Relaxed structures: R-3m BaTiF6(10-10) on C2/c BiVO4(010)

1 cell of BaTiF6(10-10) on 2 of BiVO4(010), with [1-210] along [100]; the film is strained by +0.8% and −1.5% in the plane and +0.8% along its normal. The learned potential PET-MAD placed the film on the substrate, for up to three pairs of terminations. DFT then relaxed up to 6 Å on each side of the interface, with the rest of the substrate held and the rest of the film rigid, and the same atoms of each slab alone.

The interface (9 Ba, 16 Bi, 54 F, 64 O, 9 Ti and 16 V atoms), relaxed in r2SCAN+rVV10:
168
Lattice="-5.1087 5.1177 0 -5.112 -5.1177 0 0 0 57.6" pbc="T T F"
O -4.595 -1.139 7.287
O -8.204 1.145 7.282
O -3.094 1.145 7.282
O -4.593 3.979 7.287
V -8.945 0.001 8.224
V -3.835 0.001 8.224
Bi -6.381 -2.555 8.258
Bi -6.38 2.562 8.258
O -5.147 -4.286 9.13
O -7.616 -0.827 9.111
O -2.506 -0.827 9.111
O -5.145 0.831 9.13
O -5.132 -1.796 10.063
O -7.636 1.801 10.07
O -2.525 1.801 10.07
O -5.131 3.321 10.063
V -3.833 -2.56 10.965
Bi -6.386 -0.001 10.967
Bi -1.275 -0.001 10.967
V -3.831 2.557 10.965
O -4.519 -3.791 11.911
O -8.263 -1.323 11.905
O -3.153 -1.323 11.905
O -4.517 1.327 11.911
O -5.676 -1.288 13.013
O -7.1 1.288 13.013
O -1.99 1.288 13.013
O -5.674 3.829 13.013
V -6.389 -2.559 13.935
Bi -8.943 0 13.93
Bi -3.833 0 13.93
V -6.387 2.559 13.935
O -5.112 -3.282 14.851
O -7.666 -1.835 14.851
O -2.555 -1.835 14.851
O -5.11 1.835 14.851
O -5.111 -0.724 15.89
O -7.665 0.723 15.89
O -2.555 0.723 15.89
O -5.109 4.394 15.89
Bi -3.834 -2.559 16.811
V -6.388 0 16.806
V -1.278 0 16.806
Bi -3.832 2.559 16.811
O -5.676 -3.847 17.727
O -7.101 -1.271 17.727
O -1.991 -1.271 17.727
O -5.675 1.271 17.727
O -4.546 -1.271 18.795
O -8.23 1.271 18.795
O -3.12 1.271 18.795
O -4.544 3.847 18.795
Bi -6.389 -2.559 19.712
V -8.943 0 19.717
V -3.833 0 19.717
Bi -6.387 2.559 19.712
O -5.112 -4.394 20.633
O -7.666 -0.724 20.633
O -2.556 -0.723 20.633
O -5.11 0.723 20.633
O -5.111 -1.835 21.672
O -7.665 1.835 21.672
O -2.555 1.835 21.672
O -5.109 3.282 21.672
V -3.834 -2.559 22.588
Bi -6.388 0 22.593
Bi -1.278 0 22.593
V -3.832 2.559 22.588
O -4.547 -3.829 23.51
O -8.231 -1.288 23.51
O -3.12 -1.288 23.51
O -4.545 1.288 23.51
O -7.074 1.32 24.568
O -1.971 1.305 24.621
O -5.691 3.804 24.588
O -5.706 -1.308 24.651
Bi -3.846 0.003 25.532
V -6.377 2.552 25.508
V -6.386 -2.578 25.569
Bi -8.921 -0.006 25.563
O -2.572 -1.811 26.419
O -5.088 1.816 26.404
O -5.089 -3.3 26.463
O -7.687 -1.836 26.486
O -7.646 0.741 27.366
O -4.996 4.366 27.41
O -5.011 -0.787 27.52
O -2.546 0.831 27.453
Bi -3.692 -2.477 28.275
V -1.199 0.042 28.309
Bi -3.816 2.54 28.301
V -6.453 -0.104 28.359
O -1.905 -1.222 29.133
O -7.262 -1.338 29.27
O -5.932 1.069 29.347
O -5.614 -3.96 29.351
F -4.355 -1.198 30.327
F -3.468 1.36 30.642
F -1.832 -0.264 31.619
Ba -6.242 -2.694 31.738
Ti -3.637 -0.144 31.776
F -5.461 0.04 32.257
F -5.151 3.082 32.445
F -3.631 -1.817 32.628
F -4.526 -4.428 32.857
F -7.865 -1.104 33.081
F -3.272 0.887 33.27
Ti -4.5 4.16 33.775
Ba -7.006 1.591 33.873
F -1.135 -0.695 34.409
F -6.126 -2.688 34.517
F -4.45 2.613 34.822
F -5.444 -0.16 35.195
F -8.811 -0.045 35.225
F -3.614 -1.939 35.3
Ti -5.341 -1.852 35.998
Ba -2.813 0.743 35.988
F -6.988 1.629 36.631
F -5.24 -3.553 36.749
F -7.05 -1.713 36.759
F -1.218 -0.984 37.38
F -4.517 2.292 37.368
F -4.575 -1.049 37.495
Ba -8.764 -0.134 38.133
Ti -6.208 2.423 38.133
F -2.73 0.777 38.77
F -2.791 -2.566 38.897
F -6.091 0.712 38.888
F -5.371 -3.678 39.507
F -7.18 -1.837 39.518
F -5.425 3.215 39.633
Ba -4.505 -0.987 40.272
Ti -1.95 1.57 40.271
F -8.692 -0.076 40.908
F -1.832 -0.141 41.026
F -3.642 1.699 41.036
F -6.221 0.586 41.645
F -2.922 -2.69 41.656
F -6.279 -2.755 41.771
Ti -7.912 0.717 42.41
Ba -5.355 3.277 42.41
F -4.434 -0.929 43.047
F -4.495 -4.272 43.174
F -7.795 -0.994 43.164
F -1.962 -0.267 43.783
F -3.772 1.575 43.795
F -7.129 1.509 43.91
Ti -3.66 -0.136 44.535
Ba -6.206 -2.685 44.603
F -3.557 -1.83 45.317
F -5.361 -0.027 45.298
F -5.373 3.271 45.3
F -4.688 -4.456 45.908
F -7.974 -1.165 45.899
F -2.845 0.669 46.025
Ba -7.096 1.541 46.699
Ti -4.512 4.124 46.747
F -6.133 -2.61 47.378
F -1.094 -0.905 47.586
F -4.419 2.428 47.574
F -8.758 -0.138 48.096
F -5.521 -0.126 48.149
F -3.642 -2.013 48.159
Ba -2.816 0.706 48.695
Ti -5.389 -1.872 48.974
F -5.33 -3.575 49.643
F -7.09 -1.825 49.65
F -4.482 -0.956 50.3

The strained slab of R-3m BaTiF6(10-10) alone (9 Ba, 54 F and 9 Ti atoms), relaxed in r2SCAN+rVV10:
72
Lattice="-5.1087 5.1177 0 -5.112 -5.1177 0 0 0 33.6" pbc="T T F"
F -4.521 -1.023 6.797
F -1.906 -0.17 7.457
F -3.665 1.595 7.458
Ti -3.614 -0.114 8.126
Ba -6.189 -2.695 8.38
F -3.482 -1.858 8.948
F -5.36 0.027 8.94
F -5.368 3.25 8.986
F -4.589 -4.419 9.493
F -7.912 -1.094 9.488
F -2.869 0.629 9.719
Ti -4.494 4.119 10.325
Ba -7.023 1.587 10.399
F -6.156 -2.655 11.044
F -1.033 -0.818 11.175
F -4.315 2.469 11.171
F -3.639 -1.958 11.782
F -5.445 -0.151 11.765
F -8.742 -0.139 11.769
Ti -5.343 -1.849 12.54
Ba -2.796 0.703 12.491
F -6.981 1.623 13.162
F -5.233 -3.56 13.28
F -7.042 -1.719 13.29
F -1.21 -0.99 13.91
F -4.51 2.286 13.899
F -4.568 -1.056 14.025
Ba -8.756 -0.141 14.664
Ti -6.201 2.416 14.663
F -2.722 0.77 15.3
F -2.784 -2.572 15.428
F -6.083 0.705 15.418
F -5.363 -3.685 16.037
F -7.173 -1.843 16.049
F -5.418 3.209 16.164
Ba -4.498 -0.994 16.802
Ti -1.942 1.563 16.802
F -8.685 -0.083 17.439
F -1.825 -0.148 17.557
F -3.634 1.692 17.567
F -2.914 -2.696 18.187
F -6.214 0.58 18.176
F -6.272 -2.762 18.302
Ti -7.905 0.71 18.94
Ba -5.348 3.271 18.941
F -4.426 -0.936 19.577
F -4.488 -4.278 19.705
F -7.787 -1.001 19.695
F -1.955 -0.273 20.314
F -3.765 1.568 20.325
F -7.122 1.503 20.441
Ba -6.199 -2.691 21.134
Ti -3.653 -0.142 21.065
F -3.55 -1.836 21.848
F -5.354 -0.033 21.828
F -5.365 3.264 21.831
F -4.681 -4.462 22.439
F -7.967 -1.171 22.43
F -2.837 0.663 22.556
Ba -7.089 1.535 23.23
Ti -4.505 4.118 23.278
F -6.125 -2.616 23.909
F -1.087 -0.912 24.117
F -4.412 2.421 24.105
F -8.751 -0.144 24.626
F -3.634 -2.02 24.69
F -5.514 -0.133 24.68
Ba -2.808 0.7 25.226
Ti -5.382 -1.879 25.505
F -5.323 -3.581 26.174
F -7.082 -1.831 26.181
F -4.475 -0.962 26.831

The interface (9 Ba, 16 Bi, 54 F, 64 O, 9 Ti and 16 V atoms), relaxed in r2SCAN+rVV10:
168
Lattice="-5.1087 5.1177 0 -5.112 -5.1177 0 0 0 57.6" pbc="T T F"
O -4.989 -1.79 7.295
O -7.814 1.825 7.266
O -2.704 1.825 7.266
O -4.987 3.327 7.295
V -3.837 -2.558 8.221
V -3.836 2.559 8.221
Bi -6.379 -0.02 8.252
Bi -1.269 -0.02 8.252
O -4.661 -3.889 9.107
O -8.112 -1.245 9.118
O -3.001 -1.245 9.118
O -4.659 1.229 9.107
O -5.63 -1.258 10.065
O -7.146 1.259 10.064
O -2.035 1.259 10.064
O -5.629 3.86 10.065
V -6.392 -2.56 10.963
Bi -8.941 0.001 10.967
Bi -3.83 0.001 10.967
V -6.391 2.558 10.963
O -5.154 -3.247 11.904
O -7.625 -1.872 11.909
O -2.515 -1.872 11.909
O -5.153 1.871 11.904
O -5.111 -0.724 12.995
O -7.665 0.723 12.995
O -2.555 0.723 12.995
O -5.109 4.394 12.995
Bi -3.834 -2.559 13.916
V -6.388 0 13.911
V -1.278 0 13.911
Bi -3.832 2.559 13.916
O -5.676 -3.847 14.833
O -7.101 -1.271 14.833
O -1.991 -1.271 14.833
O -5.675 1.271 14.833
O -4.546 -1.271 15.901
O -8.23 1.271 15.901
O -3.12 1.271 15.901
O -4.544 3.847 15.901
Bi -6.389 -2.559 16.818
V -8.943 0 16.823
V -3.833 0 16.823
Bi -6.387 2.559 16.818
O -5.112 -4.394 17.739
O -7.666 -0.724 17.739
O -2.556 -0.723 17.739
O -5.11 0.723 17.739
O -5.111 -1.835 18.777
O -7.665 1.835 18.777
O -2.555 1.835 18.777
O -5.109 3.282 18.777
V -3.834 -2.559 19.694
Bi -6.388 0 19.698
Bi -1.278 0 19.698
V -3.832 2.559 19.694
O -4.547 -3.829 20.615
O -8.231 -1.288 20.615
O -3.12 -1.288 20.615
O -4.545 1.288 20.615
O -5.676 -1.288 21.683
O -7.1 1.288 21.683
O -1.99 1.288 21.683
O -5.674 3.829 21.683
V -6.389 -2.559 22.605
Bi -8.943 0 22.6
Bi -3.833 0 22.6
V -6.387 2.559 22.605
O -5.112 -3.282 23.521
O -7.666 -1.835 23.521
O -2.555 -1.835 23.521
O -5.11 1.835 23.521
O -5.142 -0.7 24.585
O -7.625 0.692 24.565
O -2.529 0.699 24.617
O -5.132 4.428 24.643
V -6.393 -0.006 25.506
Bi -3.827 2.576 25.527
Bi -3.839 -2.574 25.56
V -1.292 0 25.563
O -7.127 -1.291 26.405
O -5.642 1.299 26.417
O -5.67 -3.817 26.481
O -2.018 -1.29 26.46
O -4.584 -1.383 27.409
O -8.203 1.27 27.372
O -3.007 1.282 27.466
O -4.624 3.752 27.512
Bi -6.41 -2.567 28.305
V -3.794 -0.072 28.313
Bi -6.306 2.424 28.274
V -9.046 0.068 28.356
O -5.061 0.63 29.137
O -5.165 -4.241 29.274
O -7.873 -0.472 29.338
O -2.68 -0.775 29.354
F -5.014 3.089 30.324
F -2.448 2.213 30.654
F -4.083 0.583 31.619
Ba -1.4 -0.132 31.737
Ti -3.961 2.388 31.779
F -8.893 -0.903 32.253
F -5.859 -1.207 32.452
F -5.635 2.384 32.629
F -3.139 -1.843 32.861
F -4.936 -3.61 33.09
F -2.939 2.027 33.28
Ti -4.784 -1.862 33.781
Ba -7.341 0.65 33.885
F -4.516 -0.118 34.416
F -1.404 -0.243 34.523
F -6.33 -1.905 34.83
F -3.87 -2.662 35.232
F -9.085 -0.907 35.217
F -5.749 2.376 35.292
Ba -3.082 1.567 35.994
Ti -5.67 4.1 36.006
F -7.3 0.638 36.639
F -5.552 -4.415 36.757
F -2.251 -1.138 36.767
F -6.64 -1.867 37.387
F -4.829 -0.025 37.376
F -4.885 3.316 37.502
Ba -3.966 -2.716 38.141
Ti -6.52 -0.156 38.141
F -3.041 1.49 38.778
F -8.212 -0.285 38.905
F -6.402 1.555 38.895
F -5.682 -4.29 39.514
F -2.381 -1.014 39.526
F -5.738 -0.948 39.641
Ti -2.261 0.697 40.279
Ba -4.815 3.254 40.279
F -3.894 -2.774 40.916
F -7.255 -2.709 41.034
F -3.954 0.568 41.044
F -8.343 -0.161 41.664
F -6.532 1.681 41.653
F -1.479 -0.095 41.779
Ba -5.668 -1.01 42.418
Ti -8.223 1.55 42.417
F -4.744 3.196 43.054
F -4.807 -3.697 43.182
F -2.996 -1.856 43.172
F -7.385 -2.584 43.791
F -4.084 0.692 43.803
F -7.441 0.758 43.918
Ti -3.971 2.403 44.543
Ba -1.406 -0.166 44.611
F -8.979 -1.021 45.325
F -5.686 -1.004 45.308
F -5.672 2.294 45.306
F -5 -3.513 45.916
F -3.176 -1.686 45.907
F -3.156 1.598 46.033
Ba -7.408 0.726 46.707
Ti -4.825 -1.857 46.755
F -1.333 -0.241 47.386
F -6.516 -1.945 47.594
F -4.732 -0.161 47.582
F -3.96 -2.713 48.103
F -9.063 -0.837 48.167
F -5.832 2.393 48.157
Ba -3.127 1.561 48.703
Ti -5.699 4.139 48.982
F -5.642 -4.394 49.651
F -2.291 -1.026 49.658
F -4.792 3.223 50.308
